Relaxed structures: amorphous Ge16Te42Se29S13

A learned potential made each cell by melting and quenching, and DFT then relaxed it at 0 K.

A cell of the glass, with its volume free (16 Ge, 13 S, 29 Se and 42 Te atoms), relaxed in r2SCAN+rVV10:
100
Lattice="14.8079 0 0 0 14.8079 0 0 0 14.8079" pbc="T T T"
Te 10.414 3.543 0.099
Se 14.705 9.565 0.085
Te 2.609 3.837 0.208
Te 5.098 6.556 0.806
Te 7.98 4.942 0.878
Te 12.165 5.771 0.885
Se 14.294 11.8 0.931
Ge 1.889 12.113 1.304
Te 6.218 12.332 1.641
Te 0.647 2.801 1.735
Te 7.412 0.032 1.9
Se 9.679 8.635 1.908
Se 0.469 8.419 2.039
Te 9.9 12.375 2.174
Se 2.655 14.224 2.219
Te 13.531 14.617 2.307
Te 5.358 1.894 2.484
Te 10.866 0.414 2.785
Te 11.593 3.276 2.814
Se 2.824 10.703 3.007
Te 7.615 3.349 3.121
Ge 4.169 12.644 3.221
Te 3.88 6.941 3.35
Te 13.153 7.622 3.313
Te 11.422 9.901 3.408
Se 6.615 9.893 3.736
Te 0.292 4.673 3.76
S 4.283 4.616 3.98
Ge 13.845 14.078 4.833
Te 10.361 5.911 4.858
Te 6.452 7.559 4.892
Ge 2.399 4.118 5.158
S 1.09 13.351 5.348
S 4.705 12.98 5.373
Ge 6.381 11.47 5.53
Te 12.044 12.362 5.504
Se 8.43 12.642 5.522
Se 0.582 9.585 5.569
Se 2.587 1.818 5.712
Se 13.371 1.303 5.972
Se 6.849 1.367 6.097
Te 9.046 7.994 6.276
Te 12.71 6.203 6.371
Ge 0.626 11.651 6.759
Se 10.191 3.187 6.902
S 2.692 5.557 6.853
Ge 0.617 1.621 7.078
Ge 7.895 14.297 7.133
Se 6.484 5.002 7.273
Ge 7.861 3.073 7.421
S 6.336 10.204 7.389
Te 0.033 8.373 7.734
Te 13.181 12.063 7.987
S 14.73 3.509 8.055
S 9.924 14.402 8.057
Se 2.509 11.593 8.218
Te 8.057 6.564 8.518
S 6.217 13.694 8.519
Ge 1.846 4.458 8.61
Se 4.101 8.089 8.738
Se 1.099 14.796 8.727
Ge 10.082 1.703 8.751
Te 11.968 5.877 9.02
Ge 2.105 9.383 8.956
Ge 6.731 11.603 9.11
Te 11.078 8.464 9.366
Se 3.548 3.032 9.462
S 8.107 2.407 9.558
S 8.912 11.455 9.63
S 1.214 5.963 10.128
Se 11.97 1.859 10.152
Ge 2.082 1.402 10.364
Te 3.481 6.616 10.727
Se 5.261 10.661 10.691
Te 14.491 11.047 11.196
S 11.675 12.886 11.178
Te 5.659 0.765 11.342
Se 1.618 9.402 11.298
Se 6.588 5.952 11.366
Ge 9.452 12.606 11.503
Te 12.42 9.258 11.638
Ge 11.274 0.214 11.72
Se 3.294 14.664 11.727
Se 0.528 2.496 11.811
S 9.039 14.804 11.89
Te 10.363 4.859 12.115
Se 5.27 4.61 12.842
Te 8.595 6.871 12.784
Te 6.106 11.77 12.846
Te 0.026 0.371 13.161
Te 13.854 5.486 13.349
Te 6.365 2.393 13.429
Se 8.87 11.381 13.438
Se 12.411 0.876 13.726
Se 2.999 11.731 14.028
Se 1.382 5.979 14.112
Te 3.303 9.203 14.36
Te 6.092 9.16 14.484
Te 11.095 8.369 14.673
Te 11.304 11.704 14.749

A cell of the glass, with its volume free (16 Ge, 13 S, 29 Se and 42 Te atoms), relaxed in r2SCAN+rVV10:
100
Lattice="14.8766 0 0 0 14.8766 0 0 0 14.8766" pbc="T T T"
Se 7.593 1.347 0.369
S 13.44 2.848 0.773
Te 8.935 3.411 0.794
Te 6.866 7.439 0.764
Se 6.921 11.456 0.943
Ge 14.122 13.165 0.91
Se 13.705 8.695 0.952
Se 11.618 5.651 1.316
Se 9.938 9.576 1.47
Se 0.962 11.644 1.466
Ge 14.563 1.116 1.585
S 5.078 4.054 1.555
Ge 11.229 11.523 1.683
Te 4.556 11.627 1.836
Te 5.532 1.736 1.942
S 9.953 13.354 2.043
Ge 12.147 3.594 2.45
Ge 13.267 6.884 2.402
Te 3.977 8.966 2.354
S 13.4 14.403 2.65
Ge 14.39 10.186 2.657
Ge 8.123 12.317 2.794
Se 1.548 1.891 2.908
Se 10.117 2.525 2.939
Se 0.557 5.993 2.902
Te 2.898 14.669 3.114
Te 7.959 6.617 3.153
S 12.607 11.303 3.446
Ge 6.003 4.919 3.475
Se 6.596 13.822 3.857
Se 6.785 2.871 4.494
Se 13.398 3.701 4.476
Se 8.853 10.775 4.477
Se 4.233 5.984 4.594
Se 12.608 7.514 4.619
Se 0.849 9.63 4.566
Ge 0.101 7.385 4.792
Te 4.967 8.691 5.097
Te 8.367 14.852 5.405
Te 1.835 13.407 5.478
Te 14.622 0.259 5.739
Te 11.619 2.785 6.03
Te 4.606 11.559 5.97
Ge 9.296 12.507 6.041
Te 10.098 5.165 6.066
S 11.537 12.769 6.23
Te 3.253 3.055 6.304
S 1.05 6.317 6.502
Te 7.847 3.765 6.72
Se 4.85 1.287 7.214
Te 7.92 8.079 7.171
Te 3.064 9.601 7.172
Te 0.858 2.186 7.446
Se 10.341 8.758 7.503
Se 13.549 8.986 7.951
S 8.339 11.926 7.985
Ge 14.676 6.942 8.273
Ge 11.591 13.507 8.326
Se 9.819 0.175 8.638
S 13.622 5.018 8.614
Te 5.715 5.162 8.723
S 13.477 14.653 8.818
Ge 9.847 10.585 8.938
Se 1.497 11.408 8.924
Te 1.897 0.293 9.526
Se 10.438 3.612 9.51
Te 7.942 6.54 9.552
Te 4.286 1.618 9.712
Ge 0.206 9.623 9.693
S 11.677 11.704 9.651
S 1.25 7.626 9.83
Te 5.137 12.293 10.07
Ge 10.877 1.432 10.37
Ge 12.195 4.983 10.373
Te 4.699 9.15 10.445
Te 3.999 6.074 10.755
Se 11.25 7.133 10.849
Se 12.945 0.37 10.897
Se 8.64 10.052 10.924
Se 7.438 1.885 11.336
Te 2.72 12.83 11.458
Te 9.073 12.608 11.677
Se 13.957 10.006 11.776
Te 7.853 4.351 12.057
Se 12.893 3.947 12.326
Te 6.441 13.134 12.397
Te 9.463 0.85 12.499
Te 13.192 7.693 12.466
Te 0.457 5.119 12.768
Te 5.58 9.258 13.007
Te 4.071 2.066 13.072
Te 5.31 5.206 13.065
Te 9.671 9.59 13.708
Te 3.632 14.213 13.723
Te 8.984 6.895 13.879
Te 1.727 3.134 14.219
Te 3.045 9.105 14.154
Te 2.724 6.347 14.39
Se 12.397 12.098 14.564
S 0.19 14.811 14.618

A cell of the glass, with its volume free (16 Ge, 13 S, 29 Se and 42 Te atoms), relaxed in r2SCAN+rVV10:
100
Lattice="14.8446 0 0 0 14.8446 0 0 0 14.8446" pbc="T T T"
Te 12.268 11.417 0.023
Te 5.238 0.224 0.222
Te 2.238 12.045 0.164
Te 5.232 12.156 0.197
Te 7.405 3.191 0.551
Se 14.215 12.28 1.305
S 7.397 0.029 1.593
Te 13.374 0.437 1.609
Se 5.167 9.705 1.606
Te 12.391 3.122 1.756
Te 11.061 9.678 1.976
Te 7.628 12.553 2.013
Se 13.812 6.976 2.124
Te 5.581 4.11 2.549
Se 7.606 7.676 2.54
S 2.643 5.851 2.84
Te 1.35 9.669 2.752
Se 2.58 2.117 2.926
Te 9.428 6.016 3.064
Ge 0.973 7.213 3.42
Te 2.202 13.252 3.54
Te 0.514 0.773 3.718
Te 3.883 10.343 3.679
Te 11.409 13.371 3.934
Te 8.633 9.556 4.121
Te 12.715 10.181 4.149
Ge 2.148 4.116 4.171
Te 9.585 0.544 4.424
Se 6.85 3.061 4.449
S 14.771 4.018 4.482
Te 6.9 12.408 4.716
Te 11.255 2.668 4.946
Te 5.645 0.028 4.956
Te 8.332 5.026 5.482
Te 5.983 6.552 5.551
S 0.652 7.37 5.623
Te 10.789 11.309 5.813
S 12.262 5.828 5.984
Te 3.349 13.751 5.992
Se 3.468 4.268 6.091
Ge 14.474 5.442 6.184
Te 0.135 11.753 6.279
Te 6.98 8.871 6.42
Te 13.462 14.018 6.891
Se 8.126 2.117 7.325
Se 12.27 2.392 7.306
Te 2.001 2.529 7.429
Se 9.346 13.715 8.14
Ge 11.725 5.736 8.168
Se 6.774 3.706 8.447
Te 0.42 4.577 8.504
Se 9.685 6.902 8.453
Se 3.131 8.033 8.534
Te 14.64 10.133 8.47
S 8.95 10.286 8.591
Te 0.525 0.045 8.721
S 11.137 3.632 8.734
Te 11.147 9.033 8.738
S 5.262 11.071 8.74
Ge 7.737 0.409 8.887
Se 5.423 14.721 8.99
Se 13.328 6.94 9.341
Ge 3.563 10.014 9.79
S 6.047 6.352 9.851
Ge 9.279 12.077 9.866
Ge 5.601 12.697 10.242
Te 1.464 11.434 10.26
Ge 4.035 7.125 10.544
Ge 7.385 3.205 10.71
Se 11.798 0.933 10.794
S 8.423 1.238 10.84
Ge 14.137 0.549 10.989
Se 11.316 11.74 11.041
Se 2.472 5.458 11.202
Se 7.62 12.487 11.495
Se 8.398 8.63 11.63
Te 2.595 0.301 11.734
S 5.407 3.038 11.745
Ge 7.233 6.572 11.739
Se 0.736 2.208 11.857
Se 8.762 4.733 11.875
Se 4.291 9.06 11.864
Se 3.992 12.561 11.923
Ge 11.819 13.823 12.147
Te 11.928 6.864 12.376
S 14.056 13.612 12.385
Se 13.743 8.374 13.28
Ge 2.324 5.492 13.566
Se 5.81 6.488 13.646
Ge 5.66 4.099 13.677
Se 9.714 1.759 13.899
Te 11.734 3.265 13.961
S 0.213 4.863 14.056
Te 8.713 9.003 14.114
Te 10.172 6.617 14.498
Te 10.695 14.097 14.525
Te 2.22 14.733 14.471
Se 3.524 3.74 14.663
Se 2.333 7.606 14.678
Ge 0.035 6.957 14.821

A cell of the glass, with its volume free (16 Ge, 13 S, 29 Se and 42 Te atoms), relaxed in r2SCAN+rVV10:
100
Lattice="14.8846 0 0 0 14.8846 0 0 0 14.8846" pbc="T T T"
Ge 1.754 0.589 0.147
Te 1.687 7.773 0.143
Se 13.875 4.654 0.167
Ge 7.074 6.305 0.229
Te 6.073 10.313 0.198
Te 4.907 14.13 0.41
S 4.929 5.673 0.697
S 14.503 1.044 0.77
Se 3.371 2.169 0.909
Se 2.537 13.37 1.004
Te 10.468 0.194 1.168
Se 8.059 1.043 1.166
Te 13.082 10.431 1.25
Ge 3.777 7.325 1.669
Se 8.22 3.275 1.817
Te 9.935 8.702 1.796
Te 1.82 3.977 1.855
Se 8.273 6.78 2.249
Te 7.841 11.345 2.166
Te 14.096 12.883 2.317
Se 5.042 9.128 2.366
Ge 14.839 2.326 2.557
Se 14.167 7.422 2.857
Se 12.769 3.4 3.126
Se 2.064 10.328 3.329
Se 5.726 12.219 3.504
Te 10.773 0.321 3.857
Se 3.091 6.665 3.885
Ge 1.288 8.187 3.97
Se 0.558 0.867 4.335
Se 6.606 0.992 4.46
Te 0.144 11.566 4.498
Te 6.646 4.74 4.738
S 3.684 2.848 4.793
Te 9.51 12.896 4.801
Ge 6.983 13.585 4.949
Se 9.126 4.305 4.981
Ge 13.289 7.806 5.049
Ge 13.438 4.086 5.319
Se 11.861 9.658 5.341
S 0.714 4.618 5.393
Se 3.259 14.081 5.49
Ge 1.632 2.584 5.588
Te 9.549 8.33 5.845
Ge 4.696 1.134 5.865
Se 12.133 5.944 5.963
S 0.395 8.186 6.033
Te 6.528 7.109 6.128
S 3.931 10.559 6.441
S 12.95 2.487 6.805
Se 12.142 13.377 6.822
Te 8.198 10.474 6.948
Ge 4.212 12.667 7.129
S 6.418 13.209 7.142
Te 9.041 1.159 7.207
Te 14.523 14.09 7.337
Te 9.36 3.919 7.594
Se 1.764 2.097 7.897
Se 2.88 7.214 7.946
Te 5.038 1.918 8.316
Ge 3.112 9.541 8.263
Ge 14.475 2.923 8.412
Se 11.916 10.598 8.438
Te 6.601 5.824 8.692
S 1.038 10.251 8.67
Te 10.863 14.654 8.762
Te 9.65 7.261 9.048
Se 14.516 5.197 9.108
Te 12.27 8.205 9.188
Se 3.563 13.068 9.401
Ge 4.576 7.151 9.638
Te 7.121 0.524 9.688
S 14.606 13.476 9.676
Te 8.132 10.894 9.807
Ge 1.418 12.053 9.893
Se 4.743 9.538 10.011
Se 12.409 4.9 10.126
S 14.073 1.701 10.23
Te 10.74 11.717 10.448
Te 9.451 3.322 10.849
S 9.327 0.897 11.044
Te 6.849 4.22 11.525
Ge 13.462 3.337 11.639
Te 9.602 6.608 11.803
Te 3.876 6.028 11.871
Te 5.857 1.546 12.034
Se 1.363 11.528 12.23
Te 11.281 9.321 12.632
Te 5.16 13.307 12.632
Se 1.641 0.516 12.688
Te 0.341 4.829 12.863
Te 7.609 12.056 12.929
Te 3.251 8.545 12.952
Te 14.75 13.458 12.97
S 12.135 2.231 13.05
Te 7.58 8.162 13.332
Te 12.062 11.78 13.923
Te 11.492 4.296 14.195
Se 7.758 4.108 14.413
Te 11.815 7.734 14.88

A cell of the glass, with its volume free (16 Ge, 13 S, 29 Se and 42 Te atoms), relaxed in r2SCAN+rVV10:
100
Lattice="14.8575 0 0 0 14.8575 0 0 0 14.8575" pbc="T T T"
Se 9.182 6.454 0.038
Se 5.154 6.484 0.111
Ge 14.539 8.85 0.162
Ge 4.946 4.129 0.37
Te 0.337 1.96 0.489
Se 14.706 11.187 0.463
Te 5.445 0.24 0.86
Se 5.586 12.554 0.972
Ge 7.189 6.081 1.323
Se 7.072 3.662 1.401
Se 11.504 8.46 1.637
Se 11.516 1.151 1.824
S 0.3 7.521 1.834
Se 12.672 4.691 1.946
Se 3.09 9.928 2.116
Te 14.476 14.782 2.157
Se 3.765 3.308 2.255
Te 1.288 3.872 2.252
Te 10.772 11.534 2.323
Se 1.962 13.602 2.332
Ge 1.233 11.347 2.396
Ge 13.122 6.918 2.548
Te 7.03 10.228 2.89
Se 8.967 13.255 3.01
Te 10.288 4.727 3.255
Te 6.197 0.645 3.545
Te 7.161 7.274 3.721
Ge 10.579 14.844 3.677
Se 14.696 10.736 4.253
Te 10.546 7.771 4.522
Te 3.478 8.828 4.479
Te 4.571 13.57 4.528
Se 13.336 2.585 4.722
S 12.946 7.218 4.754
Te 7.584 4.574 4.946
Se 12.26 13.617 4.85
Te 10.495 10.502 5.115
Se 9.514 1.441 5.239
Ge 11.104 3.225 5.188
Se 3.662 5.044 5.193
Te 6.038 11.06 5.268
Te 2.605 2.752 5.446
Ge 1.535 10.053 5.74
Se 0.712 0.038 5.855
Ge 13.247 0.586 5.996
Se 2.691 11.898 6.713
Te 6.22 0.664 7.012
Te 8.031 12.471 6.976
S 11.072 4.275 7.164
Te 7.104 8.146 7.235
Se 7.803 5.727 7.263
Ge 0.793 13.171 7.428
Se 0.845 8.598 7.541
Te 4.229 7.997 7.612
S 13.745 12.017 7.556
Te 3.834 1.904 7.774
Se 14.79 3.625 7.931
Te 3.99 5.233 7.856
S 12.282 0.829 8.015
Te 12.069 7.989 8.042
Te 10.192 9.922 8.033
Te 8.015 2.339 8.402
Ge 12.515 3.039 8.364
Te 6.46 11.239 8.957
Te 4.439 13.076 9.531
Te 1.729 9.835 9.647
S 0.905 13.828 9.565
Ge 14.023 12.406 9.767
Ge 0.56 3.955 10.183
Te 8.805 14.255 10.162
S 11.686 3.606 10.365
Se 1.022 6.271 10.394
Se 4.786 5.444 10.691
Te 12.139 7.333 10.72
Te 6.675 2.749 10.767
S 12.366 13.517 10.77
S 2.24 2.621 10.863
Se 14.456 10.403 10.914
Se 9.06 11.887 11.025
Te 7.844 6.777 11.052
Ge 13.537 3.515 11.663
Te 9.894 8.53 11.665
Te 5.147 9.205 11.778
Ge 3.44 4.121 12.048
Te 11.401 11.906 12.247
Te 4.645 13.108 12.213
Te 7.667 0.58 12.422
Se 13.644 1.325 12.457
Se 3.399 10.879 12.625
Ge 0.614 6.233 12.728
Te 11.008 1.238 12.838
Te 8.486 4.89 12.994
Se 13.35 5.27 13.295
S 0.999 8.36 13.267
S 4.768 2.838 13.369
S 2.154 4.924 13.713
Te 7.025 9.451 13.845
Te 7.653 12.059 14.34
S 12.442 8.46 14.409
Te 11.164 14.197 14.768

A cell of the glass, with its volume free (16 Ge, 13 S, 29 Se and 42 Te atoms), relaxed in r2SCAN+rVV10:
100
Lattice="14.7064 0 0 0 14.7064 0 0 0 14.7064" pbc="T T T"
Te 10.584 1.916 0.074
Te 8.477 4.702 0.137
Te 6.752 6.929 0.165
Te 5.209 10.787 0.444
Te 8.126 0.332 0.725
Se 12.298 5.355 0.969
Ge 2.833 9.884 1.203
Se 3.048 7.498 1.537
Se 13.313 12.963 1.612
Te 2.945 1.757 1.683
Se 14.071 8.721 1.77
Se 10.156 8.31 1.867
Se 13.87 2.01 2.201
Te 4.862 4.422 2.158
Te 5.611 13.425 2.197
Se 2.154 14.098 2.238
Ge 11.545 1.408 2.443
Ge 12.257 7.314 2.356
Ge 14.621 14.547 2.816
Te 6.785 2.637 2.935
Se 1.897 11.098 3.009
Te 8.109 11.579 2.98
Te 11.189 13.546 2.962
Te 6.505 9.33 3.252
Se 1.015 5.063 3.427
Te 10.578 10.201 3.564
Se 10.514 3.067 3.815
Ge 2.536 6.865 3.79
Ge 0.337 9.493 3.801
Se 5.445 0.713 3.976
Se 8.594 6.008 4.365
Se 12.668 6.796 4.631
Te 4.797 5.959 4.725
S 8.999 14.575 4.734
Se 4.697 10.118 4.872
S 14.183 14.221 5.011
Se 13.557 10.795 5.08
S 1.476 8.19 5.226
Ge 10.506 6.84 5.522
Ge 9.696 1.769 5.623
Ge 0.86 4.204 5.657
Se 2.182 2.219 5.848
S 13.554 3.248 5.871
Ge 0.007 1.345 6.161
Se 3.142 13.835 6.329
Se 7.684 2.771 6.528
Ge 8.469 4.955 6.512
Te 7.426 13.694 6.507
Te 5.475 8.333 6.596
Se 9.784 8.822 6.595
Se 11.387 12.85 6.894
S 10.625 5.204 7.073
Te 2.592 11.392 7.127
Te 14.629 11.003 7.414
S 1.343 5.463 7.464
Se 10.895 1.919 7.694
Se 9.334 12.496 7.916
S 7.326 6.05 8.128
S 14.373 0.445 8.202
Ge 12.183 14.698 8.209
Se 5.11 1.72 8.287
Te 13.842 6.214 8.265
Ge 4.12 14.265 8.445
Ge 8.936 7.619 8.472
Te 3.714 8.575 8.695
Te 5.964 12.476 8.932
S 8.081 9.369 9.633
Te 8.396 0.753 9.804
S 11.466 10.603 9.951
Se 10.569 6.938 10.073
Te 0.475 7.983 10.083
S 11.723 14.26 10.377
Te 1.822 2.089 10.473
Te 4.439 2.977 10.451
Te 2.488 14.106 10.481
Te 11.623 3.474 10.751
Ge 10.011 9.141 10.795
Se 0.247 11.469 10.893
Te 4.643 6.696 11.037
Te 4.173 10.742 11.182
Te 6.469 14.358 11.529
Te 9.079 2.782 11.589
Ge 12.995 10.35 11.558
Te 13.011 1.143 11.695
Se 13.485 8.045 12.016
Te 1.373 5.128 12.2
Te 6.993 7.82 12.324
Te 2.771 8.728 12.666
Te 8.187 11.57 12.672
Te 14.386 13.041 12.952
Se 9.67 9.449 13.141
Te 3.97 4.925 13.238
Te 4.061 12.571 13.3
S 12.467 11.578 13.374
Te 6.338 1.559 13.633
Te 9.797 13.638 13.603
Se 2.133 1.721 13.952
Te 0.154 3.35 13.976
Se 10.642 5.892 14.114
S 1.453 10.143 14.183
